Relaxed surfaces of YLiCu6Tl8F24 (Pm-3)

Miller indices refer to the conventional cell with roughly a = 8.4 Å. A slab's termination, or an adsorbate's site, needn't be the most stable one. Unless it was free, the lattice is the bulk crystal's, which may come from another functional.

A (100) slab (12 Cu, 48 F, 2 Li, 16 Tl and 2 Y atoms, net moment 12 μB), relaxed in r2SCAN with the first 39 atoms held:
80
Lattice="8.3571 0 0 0 8.3571 0 0 0 32.0143" pbc="T T F"
F 0 0 12.025
F 4.179 0 12.14
Tl 2.201 2.201 12.053
Tl 6.156 2.201 12.053
Tl 2.201 6.156 12.053
Tl 6.156 6.156 12.053
Cu 0 0 14.03
F 1.874 0 14.03
Cu 4.179 0 14.03
F 6.483 0 14.03
F 4.179 2.001 14.03
F 0 2.289 14.03
Cu 0 4.179 14.03
F 2.001 4.179 14.03
Li 4.179 4.179 14.03
F 6.357 4.179 14.03
F 0 6.068 14.03
F 4.179 6.357 14.03
F 4.179 0 15.92
F 0 0 16.035
Tl 2.201 2.201 16.007
Tl 6.156 2.201 16.007
Tl 2.201 6.156 16.007
Tl 6.156 6.156 16.007
F 4.179 4.179 16.208
F 0 4.179 16.335
Y 0 0 18.209
F 2.174 0 18.209
Cu 4.179 0 18.209
F 6.183 0 18.209
F 4.179 1.874 18.209
F 0 2.174 18.209
Cu 0 4.179 18.209
F 2.289 4.179 18.209
Cu 4.179 4.179 18.209
F 6.068 4.179 18.209
F 0 6.183 18.209
F 4.179 6.483 18.209
F 0 4.179 20.082
F 0 0 7.702
Tl 6.248 2.649 7.726
Tl 2.11 5.708 7.726
F 0 4.179 8.073
F 4.179 4.179 8.075
Y 0 0 9.733
F 2.218 0.008 9.863
Cu 4.179 0 9.948
F 4.246 1.882 9.894
F 8.255 2.197 9.923
F 6.106 4.102 9.95
Cu 0 4.179 9.923
Cu 4.179 4.179 9.942
F 2.251 4.256 9.95
F 0.103 6.161 9.923
F 4.111 6.475 9.894
F 6.139 8.349 9.863
F 0 4.179 11.802
F 4.179 4.179 11.898
F 4.179 4.179 20.223
F 0 0 20.346
Tl 2.179 2.206 20.307
Tl 6.178 6.151 20.307
F 4.179 0 20.532
Tl 6.202 2.177 20.51
Tl 2.155 6.18 20.51
Li 4.179 4.179 22.115
Cu 0 0 22.435
Cu 4.179 0 22.397
F 4.058 2.061 22.395
F 1.926 4.124 22.43
Cu 0 4.179 22.395
F 6.431 4.233 22.43
F 4.299 6.296 22.395
F 1.856 0.083 22.565
F 0.028 2.188 22.552
F 8.329 6.169 22.552
F 6.501 8.274 22.565
F 4.179 0 24.24
Tl 2.324 1.95 24.222
Tl 6.033 6.407 24.222

A (110) slab (12 Cu, 48 F, 2 Li, 16 Tl and 2 Y atoms, net moment 12 μB), relaxed in r2SCAN with the first 32 atoms held:
80
Lattice="8.3571 0 0 0 11.8188 0 0 0 27.1157" pbc="T T F"
Tl 2.201 0 11.983
Tl 6.156 0 11.983
Cu 0 2.955 12.142
F 1.874 2.955 12.142
Cu 4.179 2.955 12.142
F 6.483 2.955 12.142
Cu 0 8.864 12.142
F 2.289 8.864 12.142
Cu 4.179 8.864 12.142
F 6.068 8.864 12.142
Tl 2.201 5.909 12.3
Tl 6.156 5.909 12.3
F 4.179 1.618 13.478
F 0 7.539 13.467
F 0 1.537 13.559
F 4.179 4.369 13.556
F 4.179 7.449 13.556
F 0 10.282 13.559
F 0 4.573 13.76
F 4.179 10.494 13.771
Y 0 0 15.096
F 2.174 0 15.096
Cu 4.179 0 15.096
F 6.183 0 15.096
Tl 2.201 3.113 15.096
Tl 6.156 3.113 15.096
Cu 0 5.909 15.096
F 2.001 5.909 15.096
Li 4.179 5.909 15.096
F 6.357 5.909 15.096
Tl 2.201 8.705 15.096
Tl 6.156 8.705 15.096
F 0 7.61 7.899
F 0 4.141 7.964
F 0 10.509 8.006
F 4.179 4.463 8.057
Tl 1.966 9.101 8.978
Tl 6.391 9.101 8.978
Tl 2.198 2.933 9.07
Tl 6.159 2.933 9.07
Y 0 5.901 9.115
Cu 0 0.043 9.244
F 2.003 0.039 9.244
F 6.354 0.039 9.244
F 2.202 5.901 9.216
F 6.155 5.901 9.216
Cu 4.179 5.849 9.268
Li 4.179 0.008 9.664
F 0 1.478 10.432
F 4.179 7.296 10.436
F 4.179 1.541 10.718
F 0 7.464 10.728
F 4.179 4.271 10.816
F 0 4.419 10.791
F 0 10.156 10.777
F 4.179 10.324 10.754
F 4.179 1.319 16.427
F 0 1.628 16.467
F 4.179 7.394 16.507
F 0 7.117 16.59
F 4.179 10.117 16.553
F 4.179 4.486 16.724
F 0 4.376 16.844
F 0 10.567 16.865
Cu 0 8.789 17.654
Cu 4.179 2.995 17.948
F 1.804 8.732 17.912
F 6.553 8.732 17.912
Cu 4.179 8.808 17.94
Cu 0 2.943 17.997
F 2.231 3.071 17.982
F 6.126 3.071 17.982
Tl 2.235 5.962 18.095
Tl 6.122 5.962 18.095
Tl 2.276 0.091 18.586
Tl 6.081 0.091 18.586
F 4.179 7.353 19.121
F 4.179 10.198 19.197
F 0 1.71 19.296
F 4.179 1.679 19.252

A (111) slab (18 Cu, 72 F, 3 Li, 24 Tl and 3 Y atoms, net moment 18 μB), relaxed in r2SCAN with the first 60 atoms held:
120
Lattice="11.8188 0 0 5.9094 10.2354 0 0 0 31.1755" pbc="T T F"
Cu 2.955 1.706 12.475
Cu 8.864 1.706 12.475
Cu 5.909 6.824 12.475
Li 11.819 6.824 12.475
F 1.537 0.887 13.633
F 4.28 0.941 13.557
F 10.282 0.887 13.633
F 8.864 3.236 13.557
Tl 11.819 3.595 13.616
F 4.584 6.059 13.557
Tl 9.023 8.438 13.616
Tl 14.615 8.438 13.616
F 5.909 8.461 13.633
F 10.279 5.934 13.732
F 13.359 5.934 13.732
F 11.819 8.602 13.732
F 7.246 0.771 13.796
F 2.955 3.575 13.796
F 7.528 5.889 13.796
Tl 5.909 3.412 13.875
Y 0 0 14.887
Cu 5.909 0 14.887
Cu 2.955 5.118 14.887
Cu 8.864 5.118 14.887
Tl 11.819 6.824 15.899
F 5.909 1.633 16.043
F 4.369 4.301 16.043
F 7.449 4.301 16.043
F 10.2 4.346 15.979
F 14.773 6.661 15.979
F 10.483 9.464 15.979
F 11.819 1.775 16.142
F 7.446 9.348 16.142
F 16.191 9.348 16.142
Tl 3.113 1.797 16.158
Tl 8.705 1.797 16.158
F 13.144 4.177 16.218
Tl 5.909 6.64 16.158
F 8.864 6.999 16.218
F 13.448 9.294 16.218
Li 5.909 3.412 17.3
Cu 11.819 3.412 17.3
Cu 8.864 8.529 17.3
Cu 14.773 8.529 17.3
Tl 5.909 0.183 18.441
F 10.494 2.647 18.382
Tl 3.113 5.026 18.441
Tl 8.705 5.026 18.441
F 16.099 7.764 18.382
F 8.864 10.06 18.382
F 11.819 5.049 18.457
F 10.282 7.711 18.457
F 13.356 7.711 18.457
F 8.864 0.163 18.621
F 1.618 2.477 18.621
F 4.369 2.523 18.557
F 7.449 2.523 18.557
F 5.909 5.19 18.557
F 7.246 7.595 18.621
Tl 0 0 18.7
Li 0 0 8.445
Tl 8.634 1.345 8.702
Tl 2.757 2.086 8.702
Tl 6.338 6.805 8.702
F 6.01 1.608 8.947
F 4.297 4.226 8.947
F 7.421 4.401 8.947
F 11.789 1.742 8.988
F 16.235 9.338 8.988
F 7.433 9.391 8.988
F 13.118 4.075 9.073
F 8.789 7.073 9.073
F 13.55 9.323 9.073
Y 5.909 3.412 10.046
Cu 11.79 3.347 10.125
Cu 14.844 8.537 10.125
Cu 8.822 8.587 10.125
F 10.399 2.605 11.132
Tl 14.54 5.207 11.105
Tl 9.058 5.275 11.105
F 16.182 7.704 11.132
Tl 11.858 9.989 11.105
F 8.875 10.163 11.132
Tl 0 0 11.251
F 11.788 4.931 11.282
F 13.473 7.743 11.282
F 10.196 7.797 11.282
F 8.899 0.185 11.387
F 1.62 2.437 11.387
F 4.331 2.547 11.355
F 7.447 2.477 11.355
F 5.95 5.211 11.355
F 7.21 7.614 11.387
Cu 3.007 1.749 19.704
Cu 8.801 1.729 19.704
Cu 5.921 6.757 19.704
Y 11.819 6.824 19.657
F 1.685 0.949 20.783
F 10.154 0.985 20.783
F 5.889 8.301 20.783
F 4.369 1.065 20.945
F 8.712 3.251 20.945
Tl 5.909 3.412 20.894
F 4.647 5.919 20.945
F 7.073 0.796 20.987
F 3.062 3.712 20.987
F 7.593 5.728 20.987
Tl 11.851 2.895 21.069
F 12.874 5.586 21.132
F 10.219 6.528 21.132
F 12.363 8.357 21.132
Tl 8.4 8.76 21.069
Tl 15.205 8.816 21.069
Cu 9.126 4.998 21.697
Cu 14.746 5.405 21.697
Cu 11.584 10.068 21.697
F 10.407 4.562 22.911
F 14.483 6.731 22.911
F 10.566 9.177 22.911
Tl 11.819 6.824 23.492

A (111) slab (18 Cu, 72 F, 3 Li, 24 Tl and 3 Y atoms, net moment 18 μB), relaxed in r2SCAN with the first 60 atoms held:
120
Lattice="11.8188 0 0 5.9094 10.2354 0 0 0 30.8569" pbc="T T F"
Cu 2.955 1.706 12.475
Cu 8.864 1.706 12.475
Cu 5.909 6.824 12.475
Li 11.819 6.824 12.475
F 1.537 0.887 13.633
F 4.28 0.941 13.557
F 10.282 0.887 13.633
F 8.864 3.236 13.557
Tl 11.819 3.595 13.616
F 4.584 6.059 13.557
Tl 9.023 8.438 13.616
Tl 14.615 8.438 13.616
F 5.909 8.461 13.633
F 10.279 5.934 13.732
F 13.359 5.934 13.732
F 11.819 8.602 13.732
F 7.246 0.771 13.796
F 2.955 3.575 13.796
F 7.528 5.889 13.796
Tl 5.909 3.412 13.875
Y 0 0 14.887
Cu 5.909 0 14.887
Cu 2.955 5.118 14.887
Cu 8.864 5.118 14.887
Tl 11.819 6.824 15.899
F 5.909 1.633 16.043
F 4.369 4.301 16.043
F 7.449 4.301 16.043
F 10.2 4.346 15.979
F 14.773 6.661 15.979
F 10.483 9.464 15.979
F 11.819 1.775 16.142
F 7.446 9.348 16.142
F 16.191 9.348 16.142
Tl 3.113 1.797 16.158
Tl 8.705 1.797 16.158
F 13.144 4.177 16.218
Tl 5.909 6.64 16.158
F 8.864 6.999 16.218
F 13.448 9.294 16.218
Li 5.909 3.412 17.3
Cu 11.819 3.412 17.3
Cu 8.864 8.529 17.3
Cu 14.773 8.529 17.3
Tl 5.909 0.183 18.441
F 10.494 2.647 18.382
Tl 3.113 5.026 18.441
Tl 8.705 5.026 18.441
F 16.099 7.764 18.382
F 8.864 10.06 18.382
F 11.819 5.049 18.457
F 10.282 7.711 18.457
F 13.356 7.711 18.457
F 8.864 0.163 18.621
F 1.618 2.477 18.621
F 4.369 2.523 18.557
F 7.449 2.523 18.557
F 5.909 5.19 18.557
F 7.246 7.595 18.621
Tl 0 0 18.7
Li 0 0 8.496
Tl 8.603 1.28 8.762
Tl 2.716 2.144 8.762
Tl 6.408 6.811 8.762
F 5.992 1.586 8.942
F 4.287 4.253 8.942
F 7.449 4.396 8.942
F 11.771 1.76 8.987
F 12.984 4.192 8.957
Tl 11.819 6.824 9.017
F 8.957 7.13 8.957
F 13.515 9.149 8.957
F 16.228 9.314 8.987
F 7.457 9.397 8.987
Y 5.909 3.412 10.003
Cu 11.756 3.386 10.085
Cu 14.828 8.488 10.085
Cu 8.873 8.597 10.085
F 10.398 2.651 11.127
F 11.705 5.067 11.108
F 13.397 7.604 11.108
F 16.142 7.679 11.127
F 10.354 7.8 11.108
F 8.916 10.14 11.127
Tl 0 0 11.302
F 8.882 0.201 11.32
F 1.643 2.443 11.32
F 4.346 2.51 11.313
F 7.472 2.509 11.313
F 5.91 5.217 11.313
F 7.203 7.591 11.32
Tl 14.676 5.15 11.387
Tl 8.94 5.186 11.387
Tl 11.84 10.135 11.387
Cu 2.993 1.705 19.694
Cu 8.845 1.74 19.694
Cu 5.89 6.79 19.694
Y 11.819 6.824 19.776
F 1.734 0.771 20.724
F 10.285 1.116 20.724
F 5.71 8.349 20.724
F 4.432 1.087 20.832
F 8.661 3.294 20.832
F 4.635 5.854 20.832
F 7.131 0.84 20.984
Tl 5.909 3.412 21
F 3.072 3.64 20.984
F 12.903 5.457 21.042
F 7.526 5.756 20.984
F 10.093 6.568 21.042
F 12.46 8.446 21.042
Tl 12.027 2.781 21.678
Cu 9.078 5.018 21.659
Cu 14.753 5.353 21.659
Tl 8.214 8.665 21.678
Tl 15.216 9.025 21.678
Cu 11.625 10.1 21.659
F 10.336 4.372 22.755
F 14.683 6.765 22.755
F 10.437 9.333 22.755

A (221) slab (24 Cu, 96 F, 4 Li, 32 Tl and 4 Y atoms, net moment 24 μB), relaxed in r2SCAN with the first 70 atoms held:
160
Lattice="11.8188 0 0 5.9094 17.7282 0 0 0 27.8328" pbc="T T F"
F 1.537 4.452 11.713
F 10.282 4.452 11.713
Cu 0 0 11.769
Li 5.909 0 11.769
Cu 2.955 8.864 11.769
Cu 8.864 8.864 11.769
F 7.446 13.276 11.826
F 16.191 13.276 11.826
F 7.246 4.385 11.902
F 13.448 13.245 11.913
Tl 11.819 10.781 12.279
Tl 3.113 1.864 12.428
Tl 8.705 1.864 12.428
F 11.819 1.89 12.438
F 14.773 10.646 12.399
F 5.909 2.053 12.495
F 8.864 11.037 12.538
Tl 5.909 10.675 12.578
F 10.2 8.419 13.029
F 16.403 17.286 13.019
F 4.369 8.393 13.103
F 7.449 8.393 13.103
Cu 5.909 3.94 13.162
Y 11.819 3.94 13.162
Cu 8.864 12.804 13.162
Cu 14.773 12.804 13.162
F 10.279 17.215 13.221
F 13.359 17.215 13.221
F 13.144 8.321 13.306
F 7.528 17.189 13.295
Tl 11.819 14.932 13.747
F 5.909 5.826 13.829
F 8.864 14.57 13.787
Tl 3.113 6.015 13.896
Tl 8.705 6.015 13.896
F 11.819 5.989 13.887
F 14.773 14.962 13.925
Tl 5.909 14.826 14.046
F 4.573 3.494 14.422
F 4.28 12.362 14.412
F 10.282 12.331 14.499
F 13.356 12.331 14.499
F 1.537 3.427 14.611
F 10.282 3.427 14.611
Li 5.909 7.879 14.555
Cu 11.819 7.879 14.555
Cu 8.864 16.743 14.555
Cu 14.773 16.743 14.555
F 7.539 3.396 14.699
F 7.246 12.264 14.688
Tl 5.909 0.932 15.065
F 8.864 0.797 15.185
Tl 8.705 9.743 15.214
Tl 14.932 9.743 15.214
F 11.819 9.769 15.223
F 2.955 1.188 15.323
F 5.909 9.933 15.281
Tl 11.819 0.826 15.364
F 10.494 7.437 15.804
F 10.2 16.298 15.815
Cu 2.955 2.955 15.948
Cu 8.864 2.955 15.948
Cu 5.909 11.819 15.948
Y 11.819 11.819 15.948
F 7.449 16.272 15.889
F 16.188 16.272 15.889
F 4.369 7.366 16.007
F 7.449 7.366 16.007
F 13.437 7.34 16.081
F 13.144 16.2 16.092
F 7.362 1.151 7.935
F 10.214 1.214 7.907
F 1.65 1.541 7.905
F 7.272 10.241 7.943
Tl 6.26 17.091 8.079
Tl 11.789 16.747 8.356
F 9.073 17.147 8.456
Cu 8.799 0.929 9.099
Cu 3.051 1.162 9.097
Tl 11.788 2.948 9.138
F 7.606 14.194 9.102
F 13.036 14.237 9.124
F 16.091 14.319 9.088
F 13.483 5.443 9.164
Cu 6.075 9.896 9.216
Tl 8.87 11.724 9.496
Tl 14.59 12.209 9.454
Tl 6.014 2.808 9.623
F 3.121 3.005 9.643
Li 11.819 10.042 9.645
F 8.718 3.279 9.743
F 5.74 11.782 9.651
F 11.781 11.9 9.713
F 4.672 9.267 10.201
F 4.527 0.708 10.276
Cu 2.953 4.96 10.335
Y 5.925 13.85 10.308
F 7.394 0.475 10.416
F 10.124 0.504 10.378
Cu 11.781 13.772 10.393
F 1.272 0.494 10.469
F 7.495 9.31 10.541
F 13.309 9.306 10.483
F 10.28 9.379 10.454
Cu 8.73 4.881 10.601
F 8.744 6.663 10.939
Tl 12.028 6.971 10.888
F 11.703 15.653 10.931
F 2.949 7.023 11.148
F 5.933 15.89 11.074
Tl 8.943 15.882 11.07
Tl 14.647 15.836 11.156
Tl 5.852 6.956 11.26
F 4.394 4.606 11.44
F 10.387 13.336 11.549
F 2.974 4.694 16.614
F 8.822 5.08 16.596
F 5.849 13.697 16.557
F 11.839 13.914 16.553
Tl 5.878 4.967 16.707
Tl 8.732 13.908 16.803
Tl 14.985 13.904 16.759
Li 5.915 16.03 16.938
Tl 11.846 4.911 17.049
F 7.446 2.397 17.219
F 10.139 2.442 17.232
F 4.443 2.459 17.172
F 4.581 11.286 17.186
Cu 8.834 6.846 17.26
Cu 2.987 6.9 17.317
Cu 11.743 15.77 17.254
F 1.505 2.15 17.45
F 13.269 11.28 17.412
F 10.211 11.547 17.353
F 7.552 11.061 17.487
Tl 5.752 8.713 18.047
F 5.946 17.608 17.969
F 11.79 17.578 17.983
F 8.519 8.53 18.133
Tl 8.886 17.568 18.25
F 14.874 9.225 18.26
Tl 14.933 17.72 18.343
Tl 11.847 8.418 18.439
Cu 9 10.413 18.432
F 10.386 15.28 18.393
F 10.151 6.391 18.5
F 4.36 6.47 18.509
Cu 14.89 11.03 18.511
Cu 11.933 1.725 18.638
F 13.492 6.378 18.587
Y 5.912 1.944 18.817
F 14.972 12.693 19.138
F 12.004 3.489 19.299
F 5.84 3.995 19.261
Tl 3.056 4.325 19.551
F 10.2 10.051 19.702
F 10.564 1.333 19.829
Tl 9.401 3.635 19.767
F 4.145 1.482 19.867
F 7.658 1.512 19.93

A (110) slab (12 Cu, 48 F, 2 Li, 16 Tl and 2 Y atoms, net moment 11.9 μB), relaxed in r2SCAN with the first 32 atoms held:
80
Lattice="8.3571 0 0 0 11.8188 0 0 0 27.1188" pbc="T T F"
Y 0 0 12.019
F 2.174 0 12.019
Cu 4.179 0 12.019
F 6.183 0 12.019
Tl 2.201 3.113 12.019
Tl 6.156 3.113 12.019
Cu 0 5.909 12.019
F 2.001 5.909 12.019
Li 4.179 5.909 12.019
F 6.357 5.909 12.019
Tl 2.201 8.705 12.019
Tl 6.156 8.705 12.019
F 4.179 1.325 13.344
F 0 7.246 13.356
F 0 1.537 13.556
F 0 4.28 13.649
F 4.179 4.369 13.559
F 4.179 7.449 13.559
F 4.179 10.2 13.638
F 0 10.282 13.556
Tl 2.201 5.909 14.815
Tl 6.156 5.909 14.815
Cu 0 2.955 14.974
F 2.289 2.955 14.974
Cu 4.179 2.955 14.974
F 6.068 2.955 14.974
Cu 0 8.864 14.974
F 1.874 8.864 14.974
Cu 4.179 8.864 14.974
F 6.483 8.864 14.974
Tl 2.201 0 15.133
Tl 6.156 0 15.133
F 0 10.192 7.824
F 4.179 10.154 7.789
F 4.179 4.399 7.907
Tl 2.185 11.544 8.675
Tl 6.172 11.544 8.675
F 2.202 8.821 9.05
F 6.155 8.821 9.05
F 1.86 3.06 9.089
F 6.497 3.06 9.089
Tl 2.202 5.864 9.13
Tl 6.155 5.864 9.13
Cu 4.179 8.846 9.101
Cu 0 8.865 9.066
Cu 4.179 3.106 9.169
Cu 0 3.008 9.39
F 0 1.212 10.208
F 4.179 1.611 10.222
F 0 7.408 10.178
F 4.179 7.391 10.325
F 0 4.668 10.52
F 4.179 4.544 10.639
F 0 10.228 10.581
F 4.179 10.545 10.614
F 4.179 1.466 16.223
F 0 7.355 16.249
F 0 1.604 16.252
F 0 4.37 16.312
F 4.179 7.528 16.264
F 4.179 10.264 16.364
F 4.179 4.55 16.55
F 0 10.308 16.58
Li 4.179 0.157 17.658
F 2.209 5.939 17.805
Cu 4.179 5.948 17.789
F 6.148 5.939 17.805
Cu 0 11.767 17.779
F 1.934 11.763 17.753
F 6.424 11.763 17.753
Y 0 5.833 17.981
Tl 2.206 8.889 18.125
Tl 6.151 8.889 18.125
Tl 2.126 2.549 18.498
Tl 6.231 2.549 18.498
F 4.179 7.3 19.038
F 0 1.204 19.131
F 4.179 1.258 19.074
F 0 7.662 19.05
F 0 4.292 19.355

A (221) slab (24 Cu, 96 F, 4 Li, 32 Tl and 4 Y atoms, net moment 23.4 μB), relaxed in r2SCAN with the first 70 atoms held:
160
Lattice="11.8188 0 0 5.9094 17.7282 0 0 0 29.0258" pbc="T T F"
Tl 11.819 2.902 12.195
F 2.955 2.767 12.315
Tl 9.023 11.713 12.344
Tl 14.615 11.713 12.344
F 5.909 11.739 12.353
F 11.819 11.902 12.411
Tl 5.909 2.796 12.494
F 8.864 3.158 12.453
F 10.2 0.539 12.945
F 4.584 9.407 12.934
F 4.369 0.513 13.019
F 7.449 0.513 13.019
Cu 2.955 4.924 13.078
Cu 8.864 4.924 13.078
F 10.279 9.336 13.137
F 13.359 9.336 13.137
Y 5.909 13.789 13.078
Cu 11.819 13.789 13.078
F 1.325 0.442 13.221
F 7.528 9.309 13.211
F 8.864 6.691 13.702
Tl 11.819 7.053 13.662
F 11.819 15.675 13.745
F 2.955 7.082 13.841
F 5.909 15.838 13.802
Tl 9.023 15.864 13.812
Tl 14.615 15.864 13.812
Tl 5.909 6.947 13.961
F 4.28 4.483 14.327
F 10.483 13.343 14.338
F 1.537 4.452 14.414
F 10.282 4.452 14.414
Cu 0 0 14.471
Li 5.909 0 14.471
Cu 2.955 8.864 14.471
Cu 8.864 8.864 14.471
F 7.446 13.276 14.527
F 16.191 13.276 14.527
F 7.246 4.385 14.604
F 13.448 13.245 14.614
Tl 11.819 10.781 14.98
Tl 3.113 1.864 15.13
Tl 8.705 1.864 15.13
F 11.819 1.89 15.139
F 14.773 10.646 15.101
F 5.909 2.053 15.197
F 8.864 11.037 15.239
Tl 5.909 10.675 15.279
F 10.2 8.419 15.731
F 16.403 17.286 15.72
F 4.369 8.393 15.804
F 7.449 8.393 15.804
Cu 5.909 3.94 15.864
Y 11.819 3.94 15.864
Cu 8.864 12.804 15.864
Cu 14.773 12.804 15.864
F 10.279 17.215 15.923
F 13.359 17.215 15.923
F 13.144 8.321 16.007
F 7.528 17.189 15.997
Tl 11.819 14.932 16.448
F 5.909 5.826 16.53
F 8.864 14.57 16.488
Tl 3.113 6.015 16.597
Tl 8.705 6.015 16.597
F 11.819 5.989 16.588
F 14.773 14.962 16.626
Tl 5.909 14.826 16.747
F 4.573 3.494 17.123
F 4.28 12.362 17.113
F 7.31 2.418 7.861
Cu 6.115 2.081 9.146
F 7.694 6.334 9.128
F 4.223 6.464 9.08
F 13.154 6.4 9.194
F 7.361 15.103 9.255
Tl 8.872 3.906 9.413
Tl 2.783 4.274 9.396
Tl 5.982 12.745 9.385
Li 11.812 2.272 9.525
F 5.759 3.983 9.538
F 11.755 4.12 9.636
F 14.992 12.979 9.844
F 4.694 1.46 10.12
Y 5.93 6.036 10.238
Cu 11.782 5.995 10.339
F 7.518 1.383 10.433
F 1.483 1.528 10.351
F 10.313 1.495 10.363
F 7.123 10.494 10.438
Cu 8.687 15.051 10.509
Cu 14.74 14.612 10.617
Tl 2.745 7.853 10.865
F 14.707 16.431 10.917
Tl 5.925 17.028 10.922
F 8.894 16.991 10.904
F 11.757 7.88 10.996
F 5.93 8.089 10.993
Tl 8.919 7.97 11.053
Tl 11.836 16.781 11.141
F 16.619 14.42 11.338
F 10.314 5.591 11.408
F 10.186 14.545 11.449
Cu 2.994 1.04 11.608
F 7.508 13.866 11.604
Cu 8.871 0.99 11.691
F 4.336 5.432 11.713
F 13.143 14.242 11.736
F 7.429 5.386 11.758
F 13.475 5.38 11.773
Cu 5.966 9.871 11.758
Li 11.816 9.671 12.145
F 10.358 12.345 17.049
F 10.211 3.37 17.103
F 13.361 12.269 17.085
Cu 14.777 16.782 17.196
Cu 11.859 7.881 17.296
F 7.374 12.155 17.28
Cu 8.879 16.786 17.254
F 7.388 3.233 17.447
F 1.324 3.293 17.436
Li 5.908 7.909 17.544
F 8.756 0.882 17.86
F 3.132 1.263 17.94
F 11.803 9.754 17.881
F 5.957 9.892 17.862
Tl 5.866 0.797 17.952
Tl 8.772 9.704 18.19
Tl 14.985 9.874 18.174
Cu 3.04 3.037 18.335
F 10.259 16.369 18.431
Tl 11.66 0.64 18.525
Cu 6.017 11.718 18.523
F 7.545 16.262 18.483
F 16.058 16.347 18.464
Cu 8.814 2.899 18.589
F 13.505 7.325 18.593
F 10.581 7.375 18.561
F 7.337 7.108 18.665
F 4.34 7.208 18.655
Y 11.833 11.859 18.703
F 11.729 13.925 19.047
F 6.086 13.505 19.117
F 3.043 4.623 19.202
F 8.741 4.834 19.247
Tl 8.895 14.211 19.386
Tl 5.739 5.187 19.701
Tl 15.304 13.533 19.711
F 10.083 2.439 19.795
F 4.696 11.334 19.764
Tl 11.733 4.865 19.941
Cu 8.748 6.668 19.893
Cu 2.914 6.891 19.923
F 10.229 11.231 19.906
F 13.527 11.455 19.885
F 8.766 8.42 20.497
F 10.083 6.253 21.137
F 4.182 6.472 21.145
F 13.304 6.679 21.053
Tl 11.258 8.599 21.074

A (211) slab (18 Cu, 72 F, 3 Li, 24 Tl and 3 Y atoms, net moment 18 μB), relaxed in r2SCAN with the first 48 atoms held:
120
Lattice="11.8188 0 0 0 14.475 0 0 0 27.1473" pbc="T T F"
F 4.372 1.255 11.949
F 7.446 1.255 11.949
F 10.189 1.331 11.896
F 4.369 8.495 11.947
F 7.449 8.495 11.947
F 10.2 8.559 11.902
F 1.336 1.091 12.065
F 1.325 8.319 12.072
F 2.955 3.494 12.661
F 2.955 10.741 12.674
Tl 0 10.921 12.653
Cu 0 0 12.837
Y 5.909 0 12.837
Tl 5.909 3.813 12.837
Cu 0 7.237 12.837
Li 5.909 7.237 12.837
Tl 5.909 10.662 12.837
Tl 0 3.554 13.02
F 8.864 3.734 13
F 8.864 10.981 13.012
F 10.494 6.156 13.602
F 10.483 13.384 13.608
F 4.369 5.98 13.726
F 7.449 5.98 13.726
F 4.372 13.22 13.724
F 7.446 13.22 13.724
F 1.618 5.916 13.771
F 1.63 13.144 13.777
F 0 1.155 14.47
Cu 2.955 4.825 14.542
Cu 8.864 4.825 14.542
F 0 8.395 14.474
Tl 3.113 8.379 14.451
Tl 8.705 8.379 14.451
Cu 2.955 12.062 14.542
Cu 8.864 12.062 14.542
Tl 2.796 1.271 14.634
F 5.909 1.255 14.611
Tl 9.023 1.271 14.634
F 5.909 8.495 14.615
F 4.291 3.734 15.314
F 4.28 10.981 15.308
F 1.54 3.67 15.359
F 10.279 3.67 15.359
F 1.537 10.905 15.361
F 10.282 10.905 15.361
F 7.234 3.494 15.483
F 7.246 10.741 15.477
F 0.03 3.228 7.907
F 5.788 3.975 8.024
F 1.491 6.12 8.778
F 10.409 6.305 8.84
Tl 5.671 1.769 8.912
F 7.047 6.241 8.93
F 7.592 12.914 9.013
Tl 0.426 1.178 9.19
Tl 0.369 8.34 9.17
Y 11.769 4.775 9.325
Tl 5.631 8.343 9.32
F 2.945 1.317 9.63
Cu 5.881 4.951 9.589
F 2.942 8.563 9.645
Cu 6.341 11.897 9.81
F 7.496 10.325 10
Li 11.775 11.691 10.026
F 4.801 10.964 10.212
F 1.55 10.846 10.34
F 1.409 3.434 10.403
F 7.49 3.437 10.408
F 10.225 3.526 10.373
F 4.615 3.714 10.35
F 10.191 10.8 10.373
Tl 8.714 6.082 10.949
F 5.762 13.363 10.983
Cu 2.958 2.431 11.132
Tl 2.997 6.083 11.146
Cu 8.851 9.6 11.137
Cu 2.965 9.661 11.133
Tl 2.818 13.226 11.135
F 11.812 13.258 11.144
Cu 8.849 2.473 11.224
F 5.809 6.03 11.212
Tl 9.086 13.271 11.152
F 0.059 6.021 11.272
F 8.859 13.157 16.049
Li 11.808 2.12 16.083
Tl 0.137 5.838 16.101
Tl 5.846 6.087 16.066
Cu 5.875 2.487 16.223
F 8.671 5.759 16.202
Cu 5.94 9.632 16.251
Y 0.002 9.723 16.356
F 2.766 13.514 16.365
F 3.005 6.188 16.515
Tl 11.716 13.401 16.546
Tl 5.698 13.285 16.751
F 1.47 1.37 17.047
F 7.569 8.127 17.043
F 4.656 8.378 16.963
F 10.158 1.458 17.099
F 4.495 1.703 17.137
F 1.321 8.211 17.161
F 7.407 1.553 17.256
F 10.206 8.743 17.424
Cu 9.081 7.205 17.513
Cu 8.774 0.29 17.845
Cu 3.062 7.535 17.787
F 5.85 10.763 17.751
Cu 2.761 0.139 17.913
Tl 8.999 3.66 17.903
F 0.198 11.124 17.874
Tl 2.781 3.334 18.206
F 10.244 6.072 18.325
Tl 8.62 11.418 18.299
Tl 3.274 10.951 18.387
F 10.075 13.648 18.533
F 7.464 13.662 18.566
F 3.954 13.41 18.686
F 3.145 8.406 19.33
F 2.678 1.272 19.366
